Relaxed structures: CaZrO3/La0.5Y0.5Sc0.5Lu0.5O3 on PrScO3(001)

Each layer is strained to the substrate's lattice, and an alloy is one ordered cell. In a superlattice, the layers' middles were held while the interfaces relaxed.

Bulk La0.5Y0.5Sc0.5Lu0.5O3, strained in its (001) plane, started from a⁻a⁻c⁺ tilts (La0.5Y0.5Sc0.5Lu0.5O3), relaxed in r2SCAN:
{"group": "P-1", "cell": {"a": 5.708, "b": 5.708, "c": 8.208, "alpha": 90.2, "beta": 90.51, "gamma": 90.0}, "sites": [["La", "2i", 0.4893, 0.9521, 0.2508], ["Lu", "1b", 0, 0, 0.5], ["Lu", "1e", 0.5, 0.5, 0], ["O", "2i", 0.1079, 0.9359, 0.7555], ["O", "2i", 0.1852, 0.6949, 0.0684], ["O", "2i", 0.2012, 0.6886, 0.4267], ["O", "2i", 0.2952, 0.194, 0.0606], ["O", "2i", 0.3083, 0.2034, 0.4389], ["O", "2i", 0.3632, 0.4621, 0.7447], ["Sc", "1a", 0, 0, 0], ["Sc", "1h", 0.5, 0.5, 0.5], ["Y", "2i", 0.0191, 0.4494, 0.2465]]}

Bulk La0.5Y0.5Sc0.5Lu0.5O3, strained in its (001) plane, started from a⁻a⁻c⁻ tilts (La0.5Y0.5Sc0.5Lu0.5O3), relaxed in r2SCAN:
{"group": "P-1", "cell": {"a": 5.708, "b": 5.708, "c": 8.313, "alpha": 90.24, "beta": 90.35, "gamma": 90.0}, "sites": [["La", "2i", 0.4979, 0.9973, 0.2622], ["Lu", "1b", 0, 0, 0.5], ["Lu", "1e", 0.5, 0.5, 0], ["O", "2i", 0.0962, 0.9642, 0.7591], ["O", "2i", 0.1747, 0.6865, 0.0494], ["O", "2i", 0.2143, 0.2999, 0.4205], ["O", "2i", 0.2918, 0.1965, 0.0623], ["O", "2i", 0.318, 0.8057, 0.4698], ["O", "2i", 0.3753, 0.4717, 0.7465], ["Sc", "1a", 0, 0, 0], ["Sc", "1h", 0.5, 0.5, 0.5], ["Y", "2i", 0.001, 0.4361, 0.2208]]}

A superlattice of the two layers (11 Ca, 7 La, 7 Lu, 72 O, 6 Sc, 6 Y and 11 Zr atoms), relaxed in r2SCAN:
120
Lattice="5.708 0 0 0 5.708 0 0.236 -0.095 48.6368" pbc="T T T"
Lu 2.885 2.819 -0.002
Zr 5.655 5.655 0.014
O 3.867 0.898 0.345
O 4.727 3.855 0.412
O 0.608 0.251 1.987
Ca 5.704 2.611 2.06
O 2.241 3.128 2.051
Ca 2.892 5.438 2.076
O 4.012 1.163 3.547
O 4.579 4.015 3.568
Zr 5.715 0.011 4.005
Zr 2.86 2.864 3.995
O 1.142 1.73 4.444
O 1.728 4.598 4.449
Ca 2.798 0.271 6.008
O 3.471 2.623 6.003
Ca 0.058 3.121 5.999
O 5.1 5.485 5.993
O 1.144 1.709 7.538
O 1.71 4.563 7.538
Zr 5.708 0 7.987
Zr 2.854 2.854 7.987
O 3.998 1.145 8.436
O 4.564 3.999 8.436
O 0.61 0.232 9.983
Ca 5.647 2.593 9.983
O 2.244 3.086 9.983
Ca 2.915 5.447 9.983
O 3.998 1.145 11.531
O 4.564 3.999 11.531
Zr 5.708 0 11.98
Zr 2.854 2.854 11.98
O 1.144 1.709 12.429
O 1.71 4.563 12.429
Ca 2.793 0.261 13.977
O 3.464 2.622 13.977
Ca 5.769 3.115 13.977
O 5.098 5.476 13.977
O 1.144 1.711 15.518
O 1.716 4.568 15.527
Zr 5.711 0 15.971
Zr 2.857 2.852 15.967
O 4.002 1.146 16.425
O 4.57 3.995 16.406
Ca 5.658 2.595 17.947
O 0.612 0.241 17.965
O 2.236 3.08 17.954
Ca 2.913 5.44 17.953
O 3.984 1.123 19.539
O 4.543 4.018 19.453
Zr 2.869 2.858 19.949
Zr 5.698 -0.011 19.963
O 1.16 1.696 20.429
O 1.719 4.565 20.376
O 3.484 2.685 21.924
O 5.161 5.444 21.964
La 2.804 0.251 22.054
Ca 5.777 3.089 22.096
O 1.15 1.663 23.502
O 1.779 4.644 23.635
Sc 5.765 -0.013 24.051
Lu 2.855 2.839 24.064
O 4.071 1.096 24.491
O 4.694 3.949 24.577
O 0.65 0.349 26.049
Y 5.631 2.55 26.06
O 2.107 3.053 26.139
La 2.955 5.425 26.07
O 4.601 3.921 27.525
O 4.008 1.156 27.61
Lu 5.76 -0.019 28.132
Sc 2.908 2.836 28.132
O 1.809 4.52 28.639
O 1.21 1.752 28.732
O 3.71 2.608 30.133
La 2.864 0.246 30.17
Y 0.185 3.117 30.204
O 5.159 5.314 30.225
O 1.143 1.707 31.661
O 1.772 4.566 31.725
Sc 5.799 -0.037 32.222
Lu 2.945 2.817 32.222
O 4.118 1.069 32.72
O 4.746 3.928 32.784
O 0.724 0.322 34.229
Y 5.708 2.522 34.246
O 2.183 3.026 34.317
La 3.024 5.391 34.281
O 4.681 3.882 35.725
O 4.071 1.111 35.825
Lu 5.835 -0.051 36.326
Sc 2.981 2.803 36.326
O 1.891 4.494 36.827
O 1.281 1.724 36.927
O 3.779 2.579 38.335
La 2.938 0.215 38.371
Y 0.255 3.084 38.406
O 5.238 5.284 38.423
O 1.211 1.675 39.867
O 1.845 4.532 39.928
Sc 5.869 -0.073 40.419
Lu 3.017 2.78 40.422
O 4.187 1.029 40.915
O 4.82 3.888 40.976
O 0.795 0.28 42.42
Y 5.781 2.479 42.432
O 2.253 2.98 42.509
La 3.091 5.345 42.472
O 4.752 3.833 43.913
O 4.141 1.061 44.011
Sc 3.056 2.753 44.518
Lu 5.905 5.606 44.499
O 1.951 4.437 45
O 1.359 1.661 45.119
O 3.851 2.526 46.513
La 2.993 0.162 46.552
Y 0.334 3.023 46.594
O 5.307 5.249 46.602
O 1.293 1.546 48.035
O 1.828 4.381 48.021
